Relaxed surfaces of V9Fe2Mn8 (I4/mmm)

Miller indices refer to the conventional cell with roughly a = 3.0 Å, c = 56.1 Å. A slab's termination, or an adsorbate's site, needn't be the most stable one. Unless it was free, the lattice is the bulk crystal's, which may come from another functional.

A (001) slab (2 Fe, 8 Mn and 9 V atoms, net moment 6.6 μB), relaxed in r2SCAN:
19
Lattice="2.9712 0 0 0 2.9712 0 0 0 41.1572" pbc="T T F"
Fe 0 0 7.269
V 1.486 1.486 8.584
Mn 0 0 10.193
V 1.486 1.486 11.632
Mn 0 0 13.147
V 1.486 1.486 14.629
Mn 0 0 16.119
V 1.486 1.486 17.607
Mn 0 0 19.092
V 1.486 1.486 20.579
Mn 0 0 22.065
V 1.486 1.486 23.55
Mn 0 0 25.038
V 1.486 1.486 26.528
Mn 0 0 28.01
V 1.486 1.486 29.525
Mn 0 0 30.964
V 1.486 1.486 32.574
Fe 0 0 33.889

A (110) slab (10 Fe, 40 Mn and 45 V atoms, net moment 38.8 μB), relaxed in r2SCAN:
95
Lattice="4.2019 0 0 -2.1009 28.0371 0 0 0 22.9638" pbc="T T F"
V 0 5.96 7.144
V 2.101 22.077 7.144
V 0 0 7.152
V 0 2.98 7.151
V 0 8.951 7.158
V 0 11.974 7.248
V 2.101 16.064 7.248
V 2.101 19.086 7.158
V 2.101 25.057 7.151
Mn 2.101 7.441 7.342
Mn 2.101 10.413 7.33
Mn 0 17.625 7.33
Mn 0 20.596 7.342
Mn 2.101 1.488 7.353
Mn 2.101 4.463 7.352
Fe 2.101 13.286 7.434
Fe 0 14.751 7.434
Mn 0 23.574 7.352
Mn 0 26.549 7.353
Mn 0 7.437 9.349
Mn 2.101 20.6 9.349
V 2.101 0 9.371
Mn 0 1.489 9.358
V 2.101 2.976 9.37
Mn 0 4.467 9.356
V 2.101 5.953 9.367
V 2.101 8.934 9.369
Mn 0 10.388 9.359
V 2.101 11.91 9.396
Fe 0 13.293 9.404
Fe 2.101 14.744 9.404
V 0 16.127 9.396
Mn 2.101 17.649 9.359
V 0 19.103 9.369
V 0 22.085 9.367
Mn 2.101 23.571 9.356
V 0 25.062 9.37
Mn 2.101 26.548 9.358
V 0 0 11.482
Mn 2.101 1.488 11.482
V 0 2.975 11.482
Mn 2.101 4.464 11.482
V 0 5.952 11.482
Mn 2.101 7.431 11.482
V 0 8.927 11.482
Mn 2.101 10.378 11.482
V 0 11.9 11.482
Fe 2.101 13.299 11.482
Fe 0 14.738 11.482
V 2.101 16.137 11.482
Mn 0 17.66 11.482
V 2.101 19.11 11.482
Mn 0 20.606 11.482
V 2.101 22.085 11.482
Mn 0 23.573 11.482
V 2.101 25.062 11.482
Mn 0 26.549 11.482
V 2.101 0 13.593
Mn 0 1.489 13.606
V 2.101 2.976 13.593
Mn 0 4.467 13.608
V 2.101 5.953 13.597
Mn 0 7.437 13.614
V 2.101 8.934 13.595
Mn 0 10.388 13.604
V 2.101 11.91 13.568
Fe 0 13.293 13.56
Fe 2.101 14.744 13.56
V 0 16.127 13.568
Mn 2.101 17.649 13.604
V 0 19.103 13.595
Mn 2.101 20.6 13.614
V 0 22.085 13.597
Mn 2.101 23.571 13.608
V 0 25.062 13.593
Mn 2.101 26.548 13.606
Fe 2.101 13.286 15.529
Fe 0 14.751 15.529
Mn 2.101 1.488 15.611
Mn 2.101 4.463 15.612
Mn 2.101 7.441 15.621
Mn 2.101 10.413 15.634
Mn 0 17.625 15.634
Mn 0 20.596 15.621
Mn 0 23.574 15.612
Mn 0 26.549 15.611
V 0 11.974 15.715
V 2.101 16.064 15.715
V 0 0 15.812
V 0 2.98 15.813
V 0 5.96 15.82
V 0 8.951 15.806
V 2.101 19.086 15.806
V 2.101 22.077 15.82
V 2.101 25.057 15.813

A (1 0 19) slab (10 Fe, 40 Mn and 45 V atoms, net moment 38.4 μB), relaxed in r2SCAN:
95
Lattice="2.9712 0 0 -1.4856 39.7844 0 0 0 23.0842" pbc="T T F"
V 0 0.015 7.216
V 1.486 14.485 7.239
V 1.486 18.695 7.229
V 1.486 22.909 7.217
V 1.486 27.12 7.207
V 1.486 31.324 7.189
V 1.486 35.544 7.173
Mn 0 37.664 7.349
Mn 1.486 2.129 7.415
V 0 4.259 7.446
V 1.486 10.194 7.353
Mn 0 12.353 7.422
Mn 0 16.589 7.431
Mn 0 20.804 7.419
Mn 0 25.015 7.411
Mn 0 29.224 7.399
Mn 0 33.433 7.375
Fe 1.486 6.216 7.533
Fe 0 8.18 7.553
Mn 0 14.49 9.436
V 1.486 16.597 9.45
Mn 0 18.702 9.43
V 1.486 20.81 9.438
Mn 0 22.914 9.42
V 1.486 25.02 9.428
Mn 0 27.126 9.41
V 1.486 29.231 9.417
Mn 0 31.338 9.396
V 1.486 33.441 9.397
Mn 0 35.546 9.364
V 1.486 37.66 9.385
Mn 0 39.756 9.37
V 0 2.096 9.485
Fe 1.486 4.118 9.48
V 1.486 8.176 9.51
Mn 0 10.29 9.49
V 1.486 12.385 9.459
Fe 0 6.151 9.56
Fe 1.486 2.005 11.515
Mn 0 20.814 11.547
V 1.486 22.92 11.542
Mn 0 25.027 11.538
V 1.486 27.131 11.532
Mn 0 29.238 11.526
V 1.486 31.344 11.52
Mn 0 33.447 11.512
V 1.486 35.555 11.495
Mn 0 37.643 11.462
V 1.486 39.764 11.512
Fe 0 4.051 11.569
V 1.486 6.077 11.572
Mn 0 8.198 11.623
V 1.486 10.286 11.59
Mn 0 12.394 11.572
V 1.486 14.497 11.564
Mn 0 16.603 11.558
V 1.486 18.71 11.552
Fe 0 39.69 13.524
Fe 0 1.938 13.604
V 1.486 3.96 13.6
V 1.486 25.031 13.647
V 1.486 29.244 13.634
Mn 0 31.351 13.648
V 1.486 33.456 13.625
Mn 0 35.551 13.594
V 1.486 37.665 13.575
Mn 0 6.085 13.715
V 1.486 8.181 13.699
Mn 0 10.295 13.721
V 1.486 12.4 13.687
Mn 0 14.503 13.688
V 1.486 16.61 13.667
Mn 0 18.715 13.674
V 1.486 20.821 13.656
Mn 0 22.927 13.665
Mn 0 27.139 13.654
Fe 0 37.661 15.531
V 1.486 1.798 15.639
Fe 1.486 39.625 15.552
Mn 0 3.928 15.669
Mn 0 8.177 15.735
Mn 0 12.408 15.71
Mn 0 16.617 15.685
Mn 0 20.826 15.673
Mn 0 25.037 15.665
Mn 0 29.252 15.654
Mn 0 33.488 15.662
V 1.486 35.647 15.731
V 1.486 31.356 15.846
V 1.486 6.041 15.868
V 1.486 10.297 15.912
V 1.486 14.516 15.895
V 1.486 18.721 15.877
V 1.486 22.932 15.867
V 1.486 27.146 15.856

A (112) slab (10 Fe, 40 Mn and 45 V atoms, net moment 39.1 μB), relaxed in r2SCAN with the first 35 atoms held:
95
Lattice="4.2019 0 0 0 28.1157 0 0 0 24.9316" pbc="T T F"
Mn 0 1.011 10.587
V 2.101 2.49 10.698
Mn 0 3.974 10.809
V 2.101 5.455 10.92
Mn 0 6.935 11.031
V 2.101 8.428 11.143
Mn 0 9.885 11.252
V 2.101 11.406 11.366
Fe 0 12.79 11.47
Fe 2.101 14.226 11.578
V 0 15.611 11.682
Mn 2.101 17.132 11.795
V 0 18.589 11.905
Mn 2.101 20.082 12.017
V 0 21.562 12.127
Mn 2.101 23.043 12.238
V 0 24.527 12.35
Mn 2.101 26.006 12.46
V 0 27.488 12.571
Mn 2.101 0.854 12.683
V 0 2.333 12.793
Mn 2.101 3.817 12.905
V 0 5.298 13.016
Mn 2.101 6.778 13.126
V 0 8.271 13.238
Mn 2.101 9.728 13.347
V 0 11.249 13.461
Fe 2.101 12.633 13.565
Fe 0 14.069 13.673
V 2.101 15.454 13.777
Mn 0 16.975 13.891
V 2.101 18.432 14
Mn 0 19.925 14.112
V 2.101 21.405 14.222
Mn 0 22.886 14.333
Fe 0 13.143 7.492
Fe 2.101 14.567 7.541
V 0 15.884 7.475
V 0 18.886 7.593
Mn 2.101 17.422 7.655
V 0 21.872 7.802
Mn 2.101 20.378 7.89
V 0 24.841 8.029
Mn 2.101 23.348 8.119
Mn 2.101 26.316 8.344
V 0 27.81 8.263
V 0 2.66 8.492
Mn 2.101 1.163 8.576
V 0 5.625 8.713
Mn 2.101 4.123 8.802
Mn 2.101 7.098 9.019
V 0 8.602 8.956
Mn 2.101 10.068 9.178
V 0 11.563 9.312
Fe 2.101 12.903 9.309
Fe 0 14.384 9.505
V 2.101 15.759 9.596
Mn 0 17.292 9.687
V 2.101 18.737 9.8
Mn 0 20.237 9.891
V 2.101 21.715 10.019
Mn 0 23.198 10.117
V 2.101 24.681 10.243
Mn 0 26.163 10.343
V 2.101 27.644 10.471
V 2.101 24.369 14.451
Mn 0 25.847 14.578
V 2.101 27.332 14.678
Mn 0 0.698 14.803
V 2.101 2.183 14.9
Mn 0 3.667 15.03
V 2.101 5.157 15.128
Mn 0 6.634 15.258
V 2.101 8.142 15.346
Mn 0 9.598 15.48
Fe 0 12.463 15.544
V 2.101 11.162 15.561
Fe 2.101 13.898 15.682
V 0 15.216 15.902
Mn 2.101 16.789 15.93
Mn 2.101 19.765 16.126
V 0 18.248 16.197
Mn 2.101 22.731 16.343
V 0 21.228 16.432
Mn 2.101 25.695 16.577
V 0 24.194 16.658
Mn 2.101 0.548 16.802
V 0 27.165 16.89
Mn 2.101 3.521 17.026
V 0 2.022 17.115
V 0 4.994 17.349
Mn 2.101 6.502 17.259
V 0 7.996 17.549
Mn 2.101 9.469 17.459
V 0 11.049 17.564

A (101) slab (8 Fe, 32 Mn and 36 V atoms, net moment 25.1 μB), relaxed in r2SCAN with the first 28 atoms held:
76
Lattice="2.9712 0 0 -1.4856 28.0764 0 0 0 26.2784" pbc="T T F"
V 0 2.651 11.034
V 0 5.62 11.192
V 0 8.597 11.349
V 0 11.579 11.507
Fe 0 14.403 11.657
Mn 0 17.313 11.811
Mn 0 20.267 11.968
Mn 0 23.232 12.125
Mn 0 26.199 12.282
Mn 1.486 1.091 12.439
Mn 1.486 4.058 12.597
Mn 1.486 7.023 12.754
Mn 1.486 9.977 12.91
Fe 1.486 12.887 13.064
V 1.486 15.712 13.214
V 1.486 18.694 13.372
V 1.486 21.671 13.53
V 1.486 24.64 13.687
V 1.486 27.605 13.844
V 0 2.493 14.001
V 0 5.463 14.159
V 0 8.439 14.316
V 0 11.422 14.474
Fe 0 14.246 14.624
Mn 0 17.156 14.778
Mn 0 20.11 14.935
Mn 0 23.075 15.092
Mn 0 26.042 15.249
V 1.486 15.968 7.372
V 1.486 18.977 7.473
V 1.486 21.959 7.618
V 1.486 24.946 7.773
V 1.486 27.921 7.934
V 0 2.814 8.093
V 0 5.783 8.252
V 0 8.774 8.396
V 0 11.865 8.569
Fe 0 14.507 8.759
Mn 0 17.456 8.828
Mn 0 20.42 8.978
Mn 0 23.387 9.134
Mn 0 26.357 9.294
Mn 1.486 1.25 9.453
Mn 1.486 4.218 9.612
Mn 1.486 7.188 9.761
Mn 1.486 10.148 9.897
Fe 1.486 13.031 10.148
V 1.486 15.864 10.265
V 1.486 18.847 10.41
V 1.486 21.825 10.561
V 1.486 24.795 10.716
V 1.486 27.761 10.875
Mn 1.486 0.934 15.424
Mn 1.486 3.903 15.583
Mn 1.486 6.87 15.74
Mn 1.486 9.818 15.866
Fe 1.486 12.73 15.998
V 1.486 15.556 16.186
V 1.486 18.52 16.386
V 1.486 21.502 16.537
V 1.486 24.475 16.693
V 1.486 27.444 16.856
V 0 2.34 17.02
V 0 5.319 17.18
V 0 8.312 17.337
V 0 11.285 17.44
Fe 0 14.098 17.541
Mn 0 16.98 17.825
Mn 0 19.942 17.973
Mn 0 22.911 18.126
Mn 0 25.878 18.288
Mn 1.486 0.773 18.452
Mn 1.486 3.749 18.612
Mn 1.486 6.723 18.768
Mn 1.486 9.688 18.924
Fe 1.486 12.588 18.851

A (114) slab (10 Fe, 40 Mn and 45 V atoms, net moment 38.6 μB), relaxed in r2SCAN:
95
Lattice="4.2019 0 0 2.1009 28.3502 0 0 0 25.5161" pbc="T T F"
V 2.101 18.092 7.418
Mn 4.202 19.67 7.663
V 2.101 21.147 7.663
Mn 4.202 9.516 7.994
Mn 4.202 22.615 8.053
V 2.101 24.125 8.058
V 2.101 11.081 8.259
Mn 4.202 25.572 8.465
V 2.101 27.074 8.467
Fe 4.202 12.33 8.634
Mn 2.101 0.171 8.868
V 4.202 1.678 8.866
Fe 2.101 13.758 8.901
V 4.202 15.088 8.94
Mn 2.101 3.13 9.263
V 4.202 4.637 9.271
Mn 2.101 16.556 9.352
V 4.202 17.92 9.444
Mn 2.101 6.091 9.645
Mn 2.101 19.412 9.633
V 4.202 7.579 9.749
V 4.202 20.868 9.86
Mn 2.101 9.062 9.987
Mn 2.101 22.347 10.039
V 4.202 10.579 10.312
V 4.202 23.819 10.259
Mn 2.101 25.296 10.448
Fe 2.101 11.951 10.581
V 4.202 26.769 10.666
Fe 4.202 13.384 10.844
Mn 2.101 28.248 10.854
V 2.101 1.367 11.064
V 2.101 14.738 11.086
Mn 4.202 2.845 11.252
Mn 4.202 16.221 11.326
V 2.101 4.319 11.462
V 2.101 17.66 11.561
Mn 4.202 5.777 11.655
Mn 4.202 19.129 11.756
V 2.101 7.275 11.882
V 2.101 20.591 11.956
Mn 4.202 8.707 12.092
Mn 4.202 22.061 12.157
V 2.101 10.213 12.369
V 2.101 23.536 12.356
Fe 4.202 11.595 12.618
Mn 4.202 25.006 12.556
V 2.101 26.482 12.758
Fe 2.101 13.019 12.898
Mn 4.202 27.957 12.96
V 4.202 14.4 13.147
V 4.202 1.078 13.16
Mn 2.101 2.553 13.359
Mn 2.101 15.907 13.424
V 4.202 4.023 13.56
V 4.202 17.339 13.634
Mn 2.101 5.485 13.76
Mn 2.101 18.837 13.861
V 4.202 6.953 13.955
V 4.202 20.294 14.054
Mn 2.101 8.393 14.19
Mn 2.101 21.768 14.264
V 4.202 9.876 14.43
V 4.202 23.247 14.452
Fe 2.101 11.23 14.672
Mn 2.101 24.716 14.662
Fe 4.202 12.662 14.935
V 4.202 26.195 14.85
Mn 2.101 27.668 15.068
V 2.101 14.035 15.204
V 2.101 0.795 15.257
Mn 4.202 2.267 15.478
Mn 4.202 15.552 15.529
V 2.101 3.746 15.656
V 2.101 17.035 15.767
Mn 4.202 5.202 15.883
Mn 4.202 18.523 15.871
V 2.101 6.694 16.072
Mn 4.202 8.057 16.164
V 2.101 19.977 16.245
Mn 4.202 21.484 16.253
V 2.101 9.526 16.576
Fe 4.202 10.855 16.615
Mn 4.202 24.442 16.648
V 2.101 22.936 16.65
Fe 2.101 12.283 16.882
V 2.101 25.889 17.049
Mn 4.202 27.392 17.051
V 4.202 13.532 17.257
V 4.202 0.488 17.459
Mn 2.101 1.999 17.463
Mn 2.101 15.097 17.522
V 4.202 3.466 17.853
Mn 2.101 4.944 17.854
V 4.202 6.521 18.099

A (116) slab (10 Fe, 40 Mn and 45 V atoms, net moment 38.3 μB), relaxed in r2SCAN with the first 35 atoms held:
95
Lattice="4.2019 0 0 0 28.7368 0 0 0 24.7163" pbc="T T F"
Fe 0 14.38 10.513
V 2.101 5.337 10.633
V 0 24.918 10.728
V 2.101 15.735 10.817
Mn 0 6.785 10.959
Mn 2.101 26.365 11.054
Mn 0 17.223 11.152
V 2.101 8.245 11.287
V 0 27.815 11.38
V 2.101 18.648 11.472
Mn 0 9.671 11.607
Mn 2.101 0.528 11.706
Mn 0 20.109 11.8
V 2.101 11.159 11.942
V 0 1.975 12.031
V 2.101 21.557 12.126
Fe 0 12.514 12.247
Mn 2.101 3.427 12.357
Mn 0 23.005 12.452
Fe 2.101 13.919 12.562
V 0 4.876 12.683
V 2.101 24.458 12.778
V 0 15.274 12.867
Mn 2.101 6.324 13.008
Mn 0 25.905 13.103
Mn 2.101 16.762 13.201
V 0 7.785 13.337
V 2.101 27.354 13.429
V 0 18.187 13.522
Mn 2.101 9.21 13.657
Mn 0 0.067 13.755
Mn 2.101 19.648 13.85
V 0 10.698 13.992
V 2.101 1.515 14.081
V 0 21.096 14.176
V 0 28.571 7.322
V 2.101 19.462 7.392
Mn 0 10.657 7.524
Mn 2.101 1.403 7.684
V 0 2.884 7.806
Mn 0 21.003 7.777
V 2.101 12.213 7.856
V 2.101 22.485 7.899
Mn 2.101 4.326 8.325
Fe 0 13.445 8.269
Mn 0 23.949 8.403
V 0 5.825 8.468
V 2.101 25.457 8.55
Fe 2.101 14.873 8.599
V 0 16.214 8.716
Mn 2.101 7.24 8.954
Mn 0 26.835 9.112
V 0 8.685 9.195
Mn 2.101 17.694 9.193
V 2.101 28.249 9.311
V 0 19.067 9.387
Mn 2.101 10.136 9.497
Mn 0 0.97 9.623
Mn 2.101 20.558 9.706
V 0 11.624 9.893
V 2.101 2.421 9.969
V 0 22.006 10.056
Fe 2.101 12.973 10.206
Mn 0 3.883 10.275
Mn 2.101 23.472 10.359
Fe 2.101 12.036 14.277
Mn 0 2.973 14.438
Mn 2.101 22.539 14.527
Fe 0 13.453 14.597
V 2.101 4.44 14.746
V 0 23.995 14.837
V 2.101 14.801 14.913
Mn 0 5.885 15.098
Mn 2.101 25.439 15.169
Mn 0 16.291 15.312
V 2.101 7.372 15.419
V 0 26.923 15.539
Mn 0 8.744 15.613
V 2.101 17.734 15.609
Mn 2.101 28.375 15.739
Mn 0 19.173 15.85
V 2.101 10.217 16.091
V 0 1.045 16.246
Fe 0 11.558 16.208
V 2.101 20.572 16.331
Mn 2.101 2.543 16.389
Fe 2.101 12.981 16.525
Mn 0 22.064 16.476
V 0 3.976 16.907
Mn 2.101 5.453 17.03
V 0 14.213 16.95
V 2.101 23.455 16.951
Mn 0 24.92 17.155
Mn 2.101 15.769 17.284
V 0 6.991 17.415
